Relaxed crystal structures

BaCd18Zn17Se36 (P-4m2), relaxed in HSEsol:
{"group": "P-4m2", "cell": {"a": 12.459, "c": 11.829}, "sites": [["Ba", "1a", 0, 0, 0], ["Zn", "1d", 0, 0, 0.5], ["Zn", "4j", 0.3386, 0, -0.0008], ["Zn", "4j", 0.3355, 0, 0.4987], ["Zn", "4h", 0.3318, 0.3318, 0], ["Zn", "4i", 0.3384, 0.3384, 0.5], ["Cd", "8l", 0.1736, 0.1726, 0.2613], ["Cd", "4k", 0.1662, 0.5, 0.2494], ["Cd", "4k", 0.1674, 0.5, 0.7517], ["Cd", "2f", 0.5, 0.5, 0.242], ["Se", "4j", 0.2002, 0, 0.8561], ["Se", "4j", 0.1676, 0, 0.3877], ["Se", "2g", 0, 0.5, 0.1142], ["Se", "2g", 0, 0.5, 0.6177], ["Se", "8l", 0.1657, 0.3316, 0.8854], ["Se", "8l", 0.1697, 0.3396, 0.3931], ["Se", "4k", 0.331, 0.5, 0.1109], ["Se", "4k", 0.3365, 0.5, 0.6193]]}

RaCd18Zn17Se36 (P-4m2), relaxed in HSEsol:
{"group": "P-4m2", "cell": {"a": 12.468, "c": 11.833}, "sites": [["Ra", "1a", 0, 0, 0], ["Zn", "1d", 0, 0, 0.5], ["Zn", "4j", 0.3386, 0, -0.0006], ["Zn", "4j", 0.3358, 0, 0.4988], ["Zn", "4h", 0.3317, 0.3317, 0], ["Zn", "4i", 0.3389, 0.3389, 0.5], ["Cd", "8l", 0.1743, 0.1731, 0.2625], ["Cd", "4k", 0.1658, 0.5, 0.2492], ["Cd", "4k", 0.1674, 0.5, 0.752], ["Cd", "2f", 0.5, 0.5, 0.2413], ["Se", "4j", 0.2045, 0, 0.852], ["Se", "4j", 0.1677, 0, 0.388], ["Se", "2g", 0, 0.5, 0.1138], ["Se", "2g", 0, 0.5, 0.6181], ["Se", "8l", 0.1656, 0.3312, 0.8854], ["Se", "8l", 0.1701, 0.3403, 0.3938], ["Se", "4k", 0.3307, 0.5, 0.1107], ["Se", "4k", 0.3368, 0.5, 0.6199]]}

RbCd18Zn17Se35Cl (Pm), relaxed in HSEsol:
{"group": "Pm", "cell": {"a": 12.461, "b": 12.405, "c": 11.815, "beta": 90.47}, "sites": [["Rb", "1a", 0.0646, 0, 0.9797], ["Cl", "1a", 0.2455, 0, 0.825], ["Zn", "1a", 0.0009, 0, 0.4991], ["Zn", "1a", 0.3622, 0, 0.0034], ["Zn", "1a", 0.6767, 0, 1.0016], ["Zn", "2c", -0.0056, 0.3342, 0.0053], ["Zn", "1a", 0.3352, 0, 0.4952], ["Zn", "1a", 0.6659, 0, 0.4994], ["Zn", "2c", -0.0006, 0.3347, 0.5023], ["Zn", "2c", 0.3325, 0.332, -0.0011], ["Zn", "2c", 0.6687, 0.3319, 0.001], ["Zn", "2c", 0.3382, 0.3393, 0.4973], ["Zn", "2c", 0.664, 0.3366, 0.5002], ["Cd", "2c", 0.1627, 0.1719, 0.2561], ["Cd", "2c", 0.8278, 0.1707, 0.2586], ["Cd", "2c", 0.1757, 0.1859, 0.728], ["Cd", "2c", 0.8287, 0.1642, 0.7503], ["Cd", "1b", 0.1655, 0.5, 0.2502], ["Cd", "1b", 0.8358, 0.5, 0.2501], ["Cd", "2c", 0.5044, 0.1682, 0.7499], ["Cd", "1b", 0.1665, 0.5, 0.7551], ["Cd", "1b", 0.8318, 0.5, 0.7507], ["Cd", "2c", 0.4978, 0.1671, 0.2471], ["Cd", "1b", 0.5013, 0.5, 0.2423], ["Cd", "1b", 0.4999, 0.5, 0.7554], ["Se", "1a", 0.8296, 0, 0.8818], ["Se", "2c", -0.0065, 0.1862, 0.1331], ["Se", "1a", 0.1667, 0, 0.3864], ["Se", "1a", 0.8321, 0, 0.3891], ["Se", "2c", -0.0016, 0.1658, 0.6154], ["Se", "1b", 0.0002, 0.5, 0.1138], ["Se", "1a", 0.5149, 0, 0.8836], ["Se", "1b", 0, 0.5, 0.6186], ["Se", "1a", 0.5001, 0, 0.3825], ["Se", "2c", 0.1636, 0.3286, 0.8877], ["Se", "2c", 0.8318, 0.3326, 0.885], ["Se", "2c", 0.3274, 0.1636, 0.1118], ["Se", "2c", 0.6657, 0.1666, 0.116], ["Se", "2c", 0.1681, 0.3374, 0.392], ["Se", "2c", 0.831, 0.338, 0.3926], ["Se", "2c", 0.3436, 0.1701, 0.6049], ["Se", "2c", 0.6655, 0.1684, 0.61], ["Se", "1b", 0.3303, 0.5, 0.1116], ["Se", "1b", 0.6692, 0.5, 0.1124], ["Se", "2c", 0.4994, 0.332, 0.889], ["Se", "1b", 0.3336, 0.5, 0.6192], ["Se", "1b", 0.6625, 0.5, 0.6176], ["Se", "2c", 0.5002, 0.3358, 0.381]]}

RbCd17Zn17InSe36 (P1), relaxed in HSEsol:
{"group": "P1", "cell": {"a": 12.442, "b": 12.429, "c": 11.82, "alpha": 89.9, "beta": 89.59, "gamma": 89.84}, "sites": [["Rb", "1a", 0.9294, 1.0082, 0.9969], ["In", "1a", 0.172, 0.1738, 0.2617], ["Zn", "1a", -0.0051, 0.001, 0.5014], ["Zn", "1a", 0.3149, -0.0039, -0.0001], ["Zn", "1a", 0.6459, -0.0018, -0.0039], ["Zn", "1a", 0.0059, 0.3392, 0.0025], ["Zn", "1a", 0.0026, 0.6661, 0.0023], ["Zn", "1a", 0.337, 0.0012, 0.5012], ["Zn", "1a", 0.6641, -0.001, 0.5012], ["Zn", "1a", -0.0038, 0.3343, 0.5034], ["Zn", "1a", -0.0021, 0.6653, 0.5022], ["Zn", "1a", 0.3315, 0.3341, -0.0001], ["Zn", "1a", 0.6692, 0.3314, 0.0007], ["Zn", "1a", 0.3315, 0.6693, -0.0014], ["Zn", "1a", 0.6683, 0.6692, -0.0017], ["Zn", "1a", 0.3398, 0.3359, 0.5042], ["Zn", "1a", 0.6599, 0.3403, 0.4979], ["Zn", "1a", 0.3362, 0.665, 0.5027], ["Zn", "1a", 0.6597, 0.6601, 0.4976], ["Cd", "1a", 0.8291, 0.1717, 0.2626], ["Cd", "1a", 0.1698, 0.8266, 0.257], ["Cd", "1a", 0.8336, 0.8255, 0.256], ["Cd", "1a", 0.1701, 0.1621, 0.7494], ["Cd", "1a", 0.8261, 0.1737, 0.7379], ["Cd", "1a", 0.1689, 0.8371, 0.7497], ["Cd", "1a", 0.8273, 0.8249, 0.7376], ["Cd", "1a", 0.1652, 0.5043, 0.2489], ["Cd", "1a", 0.8335, 0.5012, 0.2481], ["Cd", "1a", 0.502, 0.1636, 0.751], ["Cd", "1a", 0.5002, 0.838, 0.7509], ["Cd", "1a", 0.1675, 0.5003, 0.7517], ["Cd", "1a", 0.8329, 0.4982, 0.7539], ["Cd", "1a", 0.504, 0.1667, 0.2505], ["Cd", "1a", 0.5012, 0.8324, 0.2479], ["Cd", "1a", 0.4985, 0.5014, 0.2414], ["Cd", "1a", 0.5, 0.4997, 0.7583], ["Se", "1a", 0.1598, -0.0001, 0.8833], ["Se", "1a", 0.7487, -0.0009, 0.8226], ["Se", "1a", 0.0055, 0.1965, 0.1439], ["Se", "1a", 0.0038, 0.8116, 0.1332], ["Se", "1a", 0.1674, 0.0022, 0.3871], ["Se", "1a", 0.8314, -0.0021, 0.3865], ["Se", "1a", 0.0008, 0.1671, 0.6141], ["Se", "1a", 0.0012, 0.8334, 0.6127], ["Se", "1a", 0.0007, 0.5017, 0.1141], ["Se", "1a", 0.4785, 0.0013, 0.8903], ["Se", "1a", 0.0004, 0.4992, 0.6175], ["Se", "1a", 0.5, -0.0008, 0.3832], ["Se", "1a", 0.1685, 0.3311, 0.8846], ["Se", "1a", 0.8381, 0.3286, 0.8887], ["Se", "1a", 0.1672, 0.6681, 0.8842], ["Se", "1a", 0.8362, 0.668, 0.8856], ["Se", "1a", 0.3308, 0.1663, 0.1194], ["Se", "1a", 0.6709, 0.1633, 0.1137], ["Se", "1a", 0.3321, 0.8326, 0.1169], ["Se", "1a", 0.6697, 0.835, 0.1135], ["Se", "1a", 0.1704, 0.3393, 0.3934], ["Se", "1a", 0.8301, 0.3401, 0.3916], ["Se", "1a", 0.1685, 0.6623, 0.3944], ["Se", "1a", 0.8303, 0.6608, 0.392], ["Se", "1a", 0.3359, 0.168, 0.6125], ["Se", "1a", 0.6588, 0.1729, 0.6028], ["Se", "1a", 0.3344, 0.8336, 0.6117], ["Se", "1a", 0.6583, 0.8264, 0.604], ["Se", "1a", 0.3307, 0.5009, 0.1109], ["Se", "1a", 0.6688, 0.5003, 0.1107], ["Se", "1a", 0.5011, 0.3296, 0.8901], ["Se", "1a", 0.5006, 0.67, 0.8878], ["Se", "1a", 0.3369, 0.5, 0.6187], ["Se", "1a", 0.6646, 0.4995, 0.6196], ["Se", "1a", 0.4983, 0.3372, 0.3798], ["Se", "1a", 0.4973, 0.6635, 0.3811]]}

BaCd18Zn17Se36 (I-42m), relaxed in HSEsol:
{"group": "I-42m", "cell": {"a": 17.624, "c": 11.813}, "sites": [["Ba", "2a", 0, 0, 0], ["Zn", "2b", 0, 0, 0.5], ["Zn", "8i", 0.1736, 0.1736, 0.0031], ["Zn", "8i", 0.3359, 0.3359, 0.0007], ["Zn", "8f", 0.3318, 0, 0], ["Zn", "8g", 0.3382, 0, 0.5], ["Cd", "16j", 0.1734, -0.0003, 0.2579], ["Cd", "4d", 0, 0.5, 0.25], ["Cd", "16j", 0.3337, 0.1666, 0.251], ["Se", "8i", 0.1017, 0.1017, 0.1406], ["Se", "8i", 0.2551, 0.2551, 0.1171], ["Se", "8i", 0.4179, 0.4179, 0.1155], ["Se", "16j", 0.2491, 0.916, 0.1128], ["Se", "16j", 0.4154, 0.0817, 0.1151], ["Se", "16j", 0.4159, 0.754, 0.1077]]}

BaCd18Zn17Se36 (I-42m), relaxed in r2SCANh:
{"group": "I-42m", "cell": {"a": 17.741, "c": 11.928}, "sites": [["Ba", "2a", 0, 0, 0], ["Zn", "2b", 0, 0, 0.5], ["Zn", "8i", 0.1735, 0.1735, 0.0036], ["Zn", "8i", 0.3359, 0.3359, 0.0005], ["Zn", "8f", 0.3318, 0, 0], ["Zn", "8g", 0.3383, 0, 0.5], ["Cd", "16j", 0.1735, -0.0005, 0.258], ["Cd", "4d", 0, 0.5, 0.25], ["Cd", "16j", 0.3337, 0.1666, 0.2511], ["Se", "8i", 0.1019, 0.1019, 0.1408], ["Se", "8i", 0.2552, 0.2552, 0.1166], ["Se", "8i", 0.4178, 0.4178, 0.1148], ["Se", "16j", 0.2489, 0.916, 0.1121], ["Se", "16j", 0.4153, 0.0816, 0.1146], ["Se", "16j", 0.4159, 0.754, 0.1073]]}

RaCd18Zn17Se35S (Cm), relaxed in HSEsol:
{"group": "Cm", "cell": {"a": 11.814, "b": 24.891, "c": 13.814, "beta": 115.66}, "sites": [["Ra", "2a", 1.014, 0, 0.0309], ["S", "2a", 0.9545, 0, 0.2209], ["Zn", "2a", 0.5013, 0, 0.0021], ["Zn", "2a", 0.1615, 0, 0.3473], ["Zn", "2a", 0.825, 0, 0.6572], ["Zn", "2a", 0.6632, 0, 0.3314], ["Zn", "2a", 0.3381, 0, 0.6738], ["Zn", "4b", 0.0023, 0.1735, -0.0012], ["Zn", "4b", 0.5013, 0.1636, -0.0003], ["Zn", "4b", 0.1656, 0.1656, 0.3311], ["Zn", "4b", 0.8326, 0.166, 0.6679], ["Zn", "4b", 0.6683, 0.1698, 0.3389], ["Zn", "4b", 0.3325, 0.1688, 0.6624], ["Cd", "4b", 0.3453, 0.0874, 0.1729], ["Cd", "4b", 0.1701, 0.0858, 0.8247], ["Cd", "4b", 0.8292, 0.0853, 0.1767], ["Cd", "4b", 0.66, 0.0853, 0.8285], ["Cd", "4b", 0.5003, 0.2506, 0.5004], ["Cd", "4b", 0.3346, 0.2512, 0.1668], ["Cd", "4b", 0.1674, 0.2494, 0.8331], ["Cd", "4b", 0.9988, 0.0837, 0.5011], ["Cd", "4b", 0.4955, 0.0833, 0.4979], ["Se", "2a", 0.775, 0, 0.8093], ["Se", "2a", 0.1388, 0, 0.5137], ["Se", "2a", 0.6281, 0, 0.4931], ["Se", "2a", 0.4666, 0, 0.1656], ["Se", "2a", 0.3042, 0, 0.8366], ["Se", "4b", 0.1417, 0.1029, -0.0021], ["Se", "4b", 0.1165, 0.2553, -0.0005], ["Se", "4b", 0.6176, 0.0817, 0.001], ["Se", "4b", 0.2747, 0.0812, 0.3297], ["Se", "4b", 0.9449, 0.0828, 0.6664], ["Se", "4b", 0.9688, 0.1648, 0.164], ["Se", "4b", 0.8035, 0.1669, 0.8342], ["Se", "4b", 0.2818, 0.2483, 0.3331], ["Se", "4b", 0.9477, 0.2483, 0.6658], ["Se", "4b", 0.1344, 0.1664, 0.4967], ["Se", "4b", 0.6341, 0.1668, 0.5022], ["Se", "4b", 0.775, 0.0853, 0.3399], ["Se", "4b", 0.4416, 0.0846, 0.6631], ["Se", "4b", 0.4773, 0.17, 0.1692], ["Se", "4b", 0.3076, 0.1685, 0.8295]]}

BaCd18Zn17Se36 (I-4), relaxed in HSEsol:
{"group": "I-4", "cell": {"a": 17.585, "c": 11.878}, "sites": [["Ba", "2a", 0, 0, 0], ["Cd", "2b", 0, 0, 0.5], ["Cd", "8g", 0.1698, 0.1699, 0.0005], ["Cd", "8g", 0.3346, 0.3344, 0.0001], ["Cd", "8g", 0.3298, 0.0004, 0.0022], ["Cd", "8g", 0.3373, -0.0001, 0.4978], ["Cd", "2c", 0, 0.5, 0.25], ["Zn", "2d", 0, 0.5, 0.75], ["Zn", "8g", 0.1696, 0.0015, 0.2579], ["Zn", "8g", 0.0012, 0.1714, 0.2579], ["Zn", "8g", 0.3347, 0.1666, 0.251], ["Zn", "8g", 0.1693, 0.3317, 0.2507], ["Se", "8g", 0.0947, 0.0957, 0.1558], ["Se", "8g", 0.2536, 0.2508, 0.1372], ["Se", "8g", 0.4169, 0.4176, 0.1361], ["Se", "8g", 0.2476, 0.9171, 0.1382], ["Se", "8g", 0.9169, 0.2487, 0.1369], ["Se", "8g", 0.4155, 0.0815, 0.1373], ["Se", "8g", 0.0869, 0.4099, 0.1307], ["Se", "8g", 0.4155, 0.7531, 0.1316], ["Se", "8g", 0.7543, 0.4157, 0.1303]]}

BaCd17Zn18Se36 (I-42m), relaxed in HSEsol:
{"group": "I-42m", "cell": {"a": 17.546, "c": 11.857}, "sites": [["Ba", "2a", 0, 0, 0], ["Cd", "2b", 0, 0, 0.5], ["Cd", "8f", 0.3317, 0, 0], ["Cd", "8g", 0.3393, 0, 0.5], ["Cd", "8i", 0.1657, 0.1657, 0.5004], ["Cd", "8i", 0.17, 0.17, 0.0008], ["Zn", "4d", 0, 0.5, 0.25], ["Zn", "16j", 0.0014, 0.171, 0.2581], ["Zn", "16j", 0.166, 0.3328, 0.7512], ["Se", "8i", 0.0829, 0.0829, 0.6364], ["Se", "8i", 0.0953, 0.0953, 0.1563], ["Se", "8i", 0.2478, 0.2478, 0.6384], ["Se", "16j", 0.0817, 0.4151, 0.1377], ["Se", "16j", 0.0827, 0.2485, 0.8633], ["Se", "16j", 0.0843, 0.2543, 0.3701]]}

BaCd18Zn17Se36 (Fmm2), relaxed in HSEsol:
{"group": "Fmm2", "cell": {"a": 25.017, "b": 24.886, "c": 11.783}, "sites": [["Ba", "4a", 0, 0, -0.0109], ["Zn", "4a", 0, 0, 0.5009], ["Cd", "8c", 0, 0.173, 0.0018], ["Zn", "8d", 0.1737, 0, 0.9971], ["Zn", "8c", 0, 0.1635, 0.5025], ["Zn", "8d", 0.1656, 0, 0.499], ["Zn", "16e", 0.1705, 0.1668, -0.0003], ["Zn", "16e", 0.1701, 0.1712, 0.4991], ["Zn", "8b", 0.25, 0.25, 0.2489], ["Cd", "16e", 0.0884, 0.0861, 0.2609], ["Cd", "16e", 0.0887, 0.0867, 0.7375], ["Cd", "16e", 0.0867, 0.2498, 0.2511], ["Cd", "16e", 0.2504, 0.0846, 0.749], ["Se", "8c", 0, 0.0953, 0.1484], ["Se", "8d", 0.1035, 0, 0.8559], ["Se", "8c", 0, 0.2588, 0.1279], ["Se", "8d", 0.2545, 0, 0.881], ["Se", "8c", 0, 0.0817, 0.6178], ["Se", "8d", 0.0831, 0, 0.3886], ["Se", "16e", 0.1668, 0.083, 0.1119], ["Se", "16e", 0.0889, 0.1659, 0.8836], ["Se", "16e", 0.172, 0.248, 0.1211], ["Se", "16e", 0.2501, 0.1715, 0.8762], ["Se", "16e", 0.1711, 0.0859, 0.604], ["Se", "16e", 0.085, 0.1695, 0.3949]]}
